Relaxed structures from a DFT study of gaseous allyl; name: allyl radical

They can include metastable forms and fragments. An ion may have rearranged or come apart. Learned potentials proposed many of the starting structures.

The neutral form of the molecule with SMILES [CH2]C=C (3 C and 5 H atoms, doublet), relaxed in ωB97X-D3(BJ):
8
pbc="F F F"
C -1.153 0.419 -0.119
C -0.107 -0.461 0.08
C 1.226 -0.103 0.064
H -2.183 0.087 -0.097
H -0.965 1.471 -0.305
H -0.351 -1.506 0.262
H 2.01 -0.833 0.226
H 1.523 0.925 -0.113

The cation of the molecule with SMILES [CH2]C=C (3 C and 5 H atoms, charge +1, singlet), relaxed in ωB97X-D3(BJ):
8
pbc="F F F"
C 1.185 -0.057 -0.027
C -0.049 0.391 0.383
C -1.156 -0.178 -0.204
H 1.276 -0.828 -0.789
H 2.107 0.34 0.393
H -0.146 1.162 1.14
H -2.165 0.124 0.063
H -1.051 -0.954 -0.959

The anion of the molecule with SMILES [CH2]C=C (3 C and 5 H atoms, charge -1, singlet), relaxed in ωB97X-D3(BJ):
8
pbc="F F F"
C -1.212 0.39 -0.136
C -0.077 -0.387 0.063
C 1.276 -0.07 0.082
H -2.203 -0.055 -0.111
H -1.146 1.46 -0.323
H -0.289 -1.449 0.241
H 2.025 -0.836 0.261
H 1.627 0.948 -0.077

The neutral form of the molecule with SMILES [CH]C=C (3 C and 4 H atoms, triplet), relaxed in ωB97X-D3(BJ):
7
pbc="F F F"
C 0.658 1.238 -0.222
C 0.178 -0.037 -0.313
C -0.646 -0.655 0.606
H 1.292 1.871 -0.826
H 0.475 -0.609 -1.197
H -0.984 -1.673 0.453
H -0.973 -0.135 1.498

The anion of the molecule with SMILES [CH]C=C (3 C and 4 H atoms, charge -1, doublet), relaxed in ωB97X-D3(BJ):
7
pbc="F F F"
C -1.545 0.155 0.473
C -0.342 0.48 -0.177
C 0.866 -0.219 -0.183
H -1.36 -0.805 1.018
H -0.325 1.407 -0.77
H 0.968 -1.152 0.369
H 1.739 0.135 -0.731
